Relaxed structures: NiAl on CdSe(10-10)

The contact is strained to fit the semiconductor's face, in one or more orientations, and the learned potential PET-MAD chose the terminations. DFT then relaxed each cell, with the semiconductor's middle held.

A periodic cell with two interfaces (Al50Cd38Ni44Se43), relaxed in r2SCAN:
175
Lattice="0 7.0889 0 -13.0384 0 0 4.1474 1.62 38.2844" pbc="T T T"
Se -8.692 0.879 0.627
Se -4.346 0.879 0.627
Se 0 0.879 0.627
Cd -8.692 3.544 0.627
Cd -4.346 3.544 0.627
Cd 0 3.544 0.627
Se -8.692 4.424 3.136
Se -4.346 4.424 3.136
Se 0 4.424 3.136
Cd -8.692 7.088 3.136
Cd -4.346 7.088 3.136
Cd 0 7.088 3.136
Se -10.865 0.879 4.391
Se -6.519 0.879 4.391
Se -2.173 0.879 4.391
Cd -10.865 3.544 4.391
Cd -6.519 3.544 4.391
Cd -2.173 3.544 4.391
Se -10.91 4.404 6.942
Se -6.476 4.383 6.948
Se -2.157 4.418 6.898
Cd -6.584 7.049 6.873
Cd -11.077 7.119 6.907
Cd -1.995 7.099 6.902
Cd -0.054 3.148 7.738
Cd -8.685 3.291 7.713
Se -4.324 0.865 7.872
Se -8.794 0.74 8.169
Cd -4.269 3.471 8.276
Se -0.013 0.711 8.462
Cd -4.334 7.007 10.312
Se -4.111 4.428 10.678
Cd -8.527 7.082 10.7
Se -6.32 1.078 11.529
Se -8.562 4.737 11.788
Se -2.477 0.9 11.882
Se 0.265 3.577 12.049
Cd -6.053 3.744 12.426
Cd -2.217 5.282 12.563
Se -9.746 1.285 12.95
Se 0.324 6.841 13.183
Al -3.502 1.754 13.882
Al 1.377 4.668 13.939
Al -8.757 5.946 13.888
Al -6.177 7.609 13.918
Al -0.971 3.109 14.022
Ni -10.812 6.889 14.634
Ni -5.516 2.744 14.744
Ni -3.027 4.029 14.745
Ni -8.264 1.177 14.754
Al -10.368 2.304 15.148
Al -5.119 5.123 15.102
Al -7.705 3.634 15.178
Al -2.468 6.439 15.203
Al 0.085 0.876 15.271
Ni -9.864 4.656 15.713
Ni -4.557 7.528 15.74
Ni -7.191 6.117 15.772
Ni -2.004 1.792 15.857
Ni 0.639 3.282 15.871
Al -6.663 1.463 16.497
Al -1.427 4.307 16.5
Al 1.108 5.707 16.509
Al -9.314 7.074 16.518
Al -4.07 2.857 16.569
Ni 1.652 1.051 17.098
Ni -8.817 2.434 17.063
Ni -6.17 3.906 17.116
Ni -3.568 5.273 17.1
Ni -0.967 6.746 17.161
Al -8.281 4.835 17.713
Al -5.652 6.276 17.724
Al -0.43 2.05 17.794
Al -10.851 3.462 17.773
Al -3.083 7.676 17.765
Ni -5.164 1.574 18.407
Ni -2.529 3.001 18.4
Ni 0.096 4.469 18.394
Ni -10.345 5.851 18.395
Ni -7.742 7.253 18.373
Al -9.837 1.194 19.026
Al -7.246 2.604 19.017
Al -4.638 4.022 19.041
Al -2.026 5.44 19.026
Al 0.616 6.892 19.049
Ni 1.133 2.225 19.691
Ni -9.311 3.61 19.669
Ni -6.738 5.006 19.658
Ni -4.129 6.436 19.662
Ni -1.511 7.868 19.663
Al -3.61 1.779 20.308
Al -0.98 3.21 20.305
Al 1.648 4.635 20.326
Al -8.817 6.018 20.315
Al -6.218 7.423 20.321
Ni -8.313 1.352 20.925
Ni -3.096 4.202 20.941
Ni -0.468 5.655 20.936
Ni -5.705 2.787 20.974
Ni 2.159 7.074 20.983
Al -2.589 6.61 21.543
Al 0.06 0.96 21.571
Al -10.354 2.377 21.608
Al -7.796 3.763 21.611
Al -5.186 5.196 21.595
Ni -2.049 1.934 22.215
Ni 0.594 3.36 22.198
Ni -4.643 7.621 22.233
Ni -9.853 4.781 22.301
Ni -7.299 6.131 22.252
Al -6.809 1.505 22.8
Al -4.112 2.986 22.849
Al -1.513 4.369 22.802
Al 1.065 5.786 22.838
Al -9.368 7.189 22.862
Ni -1.07 6.784 23.434
Ni -3.592 5.402 23.516
Ni 1.613 1.116 23.557
Ni -6.251 3.969 23.591
Ni -8.882 2.551 23.658
Al -0.459 2.131 24.066
Al 2.094 3.56 24.145
Al -5.714 6.388 24.147
Al -3.092 7.832 24.14
Al -8.312 4.959 24.243
Ni -5.301 1.673 24.543
Ni -2.403 3.277 24.741
Ni 0.01 4.526 24.659
Ni -7.809 7.45 24.654
Ni 2.522 5.939 24.768
Al 0.434 6.896 25.303
Al -4.615 3.998 25.377
Al -2.05 5.579 25.426
Al -9.986 1.25 25.515
Al -7.245 2.567 25.464
Se -3.724 1.818 26.294
Se -8.749 6.241 26.487
Cd -0.847 2.728 26.91
Cd 1.659 4.891 27.061
Se -4.461 5.529 27.189
Se -0.9 6.827 27.313
Se 1.891 2.245 27.516
Se -7.616 2.67 27.83
Cd -6.84 5.085 28.195
Cd -2.359 4.433 28.592
Cd -2.096 1.818 29.78
Se 1.956 5.857 29.791
Cd 2.087 1.421 30.071
Cd -6.614 1.73 30.126
Se -6.821 6.193 30.508
Se -2.359 6.275 30.505
Se -4.389 2.508 31.3
Se -8.883 2.464 31.396
Se -0.015 2.478 31.389
Cd -9.112 5.107 31.386
Cd -4.567 5.142 31.417
Cd -0.087 5.162 31.358
Cd -8.891 1.62 33.893
Cd -4.545 1.62 33.893
Cd -0.199 1.62 33.893
Se -8.891 6.044 33.893
Se -4.545 6.044 33.893
Se -0.199 6.044 33.893
Se -6.718 2.499 35.148
Se -2.372 2.499 35.148
Se 1.974 2.499 35.148
Cd -6.718 5.164 35.148
Cd -2.372 5.164 35.148
Cd 1.974 5.164 35.148
Cd -6.718 1.62 37.657
Cd -2.372 1.62 37.657
Cd 1.974 1.62 37.657
Se -6.718 6.044 37.657
Se -2.372 6.044 37.657
Se 1.974 6.044 37.657

A periodic cell with two interfaces (Al50Cd38Ni45Se43), relaxed in r2SCAN:
176
Lattice="4.3461 7.0889 0 -8.6922 7.0889 0 1.9839 1.6722 38.7038" pbc="T T T"
Se 0 0.879 0.627
Cd 0 3.544 0.627
Se -4.346 7.968 0.627
Se 0 7.968 0.627
Cd -4.346 10.633 0.627
Cd 0 10.633 0.627
Se -4.346 4.424 3.136
Se 0 4.424 3.136
Cd -4.346 7.088 3.136
Cd 0 7.089 3.136
Cd 4.346 7.089 3.136
Se -4.346 11.513 3.136
Cd -2.173 3.544 4.391
Cd 2.173 3.544 4.391
Se -6.519 7.968 4.391
Se -2.173 7.968 4.391
Se 2.173 7.968 4.391
Cd -2.173 10.633 4.391
Se -2.171 4.44 6.875
Se 2.191 4.368 6.943
Cd 2.138 7.022 6.896
Cd -6.294 7.08 6.85
Se -2.22 11.478 6.947
Cd -2.258 7.154 6.953
Cd 0.008 10.336 7.644
Se 0.09 0.825 7.896
Cd -4.371 10.383 8.141
Cd -0.009 3.47 8.155
Se 0 7.832 8.284
Se -4.346 7.817 8.361
Cd -4.142 13.972 10.259
Se -0.411 4.338 10.587
Se -4.471 11.402 10.846
Cd -0.357 7.021 10.942
Se -3.081 6.976 11.447
Se 2.595 8.054 11.61
Cd 1.775 4.012 11.963
Se -6.616 7.89 12.194
Se -0.399 9.492 12.304
Al -1.079 3.026 13.138
Al -2.758 8.615 13.25
Al -3.706 11.546 13.245
Al -1.983 5.897 13.328
Al 4.152 7.387 13.351
Ni 1.069 2.24 13.966
Ni 0.206 4.929 13.989
Ni -0.559 7.678 14.05
Ni -1.629 10.622 14
Ni -2.382 13.375 14.03
Al -4.47 5.334 14.524
Al 1.656 6.769 14.509
Al -5.315 8.167 14.493
Al 0.784 9.606 14.5
Al 2.533 4.01 14.592
Ni -2.157 4.285 15.06
Ni 3.918 5.839 15.142
Ni -3.908 9.945 15.069
Ni -3.054 7.18 15.211
Ni 3.055 8.665 15.207
Al -7.709 7.674 15.838
Al -1.616 9.006 15.844
Al -2.507 11.847 15.84
Al 0.139 3.404 15.851
Al -0.757 6.188 15.852
Ni -5.427 6.631 16.427
Ni -6.252 9.473 16.396
Ni -0.208 10.855 16.423
Ni 1.563 5.266 16.493
Ni 0.694 8.054 16.462
Al -3.159 5.608 17.081
Al 2.943 7.091 17.108
Al -4.031 8.47 17.09
Al 2.048 9.933 17.096
Al -4.884 11.323 17.065
Ni -0.021 1.859 17.74
Ni -0.882 4.667 17.735
Ni -1.786 7.475 17.744
Ni -2.644 10.302 17.718
Ni -3.492 13.165 17.698
Al 1.397 3.691 18.349
Al -6.432 7.924 18.338
Al -1.22 12.149 18.344
Al 0.506 6.521 18.394
Al -0.371 9.329 18.38
Ni 2.802 5.518 19.022
Ni -4.169 6.906 18.99
Ni 1.883 8.388 19.01
Ni -5.028 9.774 18.972
Ni 1.034 11.178 19.024
Al -1.045 3.141 19.649
Al 4.179 7.376 19.613
Al -3.631 11.61 19.628
Al -1.901 5.933 19.672
Al -2.763 8.763 19.659
Ni 1.253 2.143 20.216
Ni -2.208 13.444 20.239
Ni 0.385 4.966 20.306
Ni -0.509 7.782 20.339
Ni -1.361 10.629 20.306
Al 2.647 3.962 20.895
Al -4.306 5.376 20.927
Al 1.742 6.812 20.936
Al -5.16 8.217 20.86
Al 0.872 9.647 20.967
Ni 3.997 5.826 21.509
Ni 3.104 8.661 21.511
Ni -2.068 4.397 21.625
Ni -2.893 7.206 21.616
Ni -3.78 10.067 21.563
Al 0.236 3.387 22.133
Al -3.26 14.804 22.057
Al -1.503 9.101 22.214
Al -2.39 11.92 22.17
Al -0.629 6.207 22.257
Ni -5.321 6.7 22.76
Ni -6.135 9.493 22.775
Ni 1.654 5.219 22.864
Ni 0.726 8.077 22.948
Ni -0.118 11.003 22.962
Al -3.927 8.506 23.446
Al -4.781 11.351 23.45
Al -3.005 5.669 23.547
Al 3.005 7.11 23.459
Al 2.168 9.882 23.477
Ni -3.473 13.38 23.827
Ni 4.446 8.921 23.936
Ni -0.618 4.456 24.087
Ni -1.658 7.643 24.108
Ni -2.45 10.273 24.093
Al 1.515 3.594 24.714
Al -6.479 7.997 24.723
Al -1.258 12.373 24.688
Al 0.578 6.489 24.796
Al -0.283 9.485 24.86
Se -3.579 11.831 25.579
Se -1.702 5.82 25.787
Cd -2.955 8.595 26.192
Cd 3.1 9.367 26.191
Se -5.252 6.848 26.596
Se 2.05 6.63 26.706
Cd -5.902 10.459 27.056
Se 0.339 9.804 27.176
Cd 0.198 5.532 28.175
Cd -1.306 11.649 28.167
Se 0.298 2.888 28.273
Se -3.613 9.916 28.379
Se 4.096 6.06 30.304
Se -0.352 13.003 30.398
Cd -4.497 8.581 30.497
Cd 4.259 8.649 30.547
Se -0.253 6.121 30.69
Cd -0.177 8.67 31.085
Se 2.088 2.527 31.804
Cd -2.54 5.221 31.781
Cd 2.106 5.223 31.772
Se 2.085 9.669 31.807
Cd -2.574 12.41 31.78
Se -2.42 9.682 31.868
Se -2.362 6.096 34.313
Se 1.984 6.096 34.313
Cd -6.708 8.761 34.313
Cd -2.362 8.761 34.313
Cd 1.984 8.761 34.313
Se -2.362 13.185 34.313
Cd -0.189 5.216 35.567
Se -4.535 9.64 35.567
Se -0.189 9.64 35.567
Se 4.157 9.64 35.567
Cd -4.535 12.305 35.567
Cd -0.189 12.305 35.567
Se -0.189 6.096 38.077
Se 4.157 6.096 38.077
Cd -4.535 8.761 38.077
Cd -0.189 8.761 38.077
Cd 4.157 8.761 38.077
Se -0.189 13.185 38.077
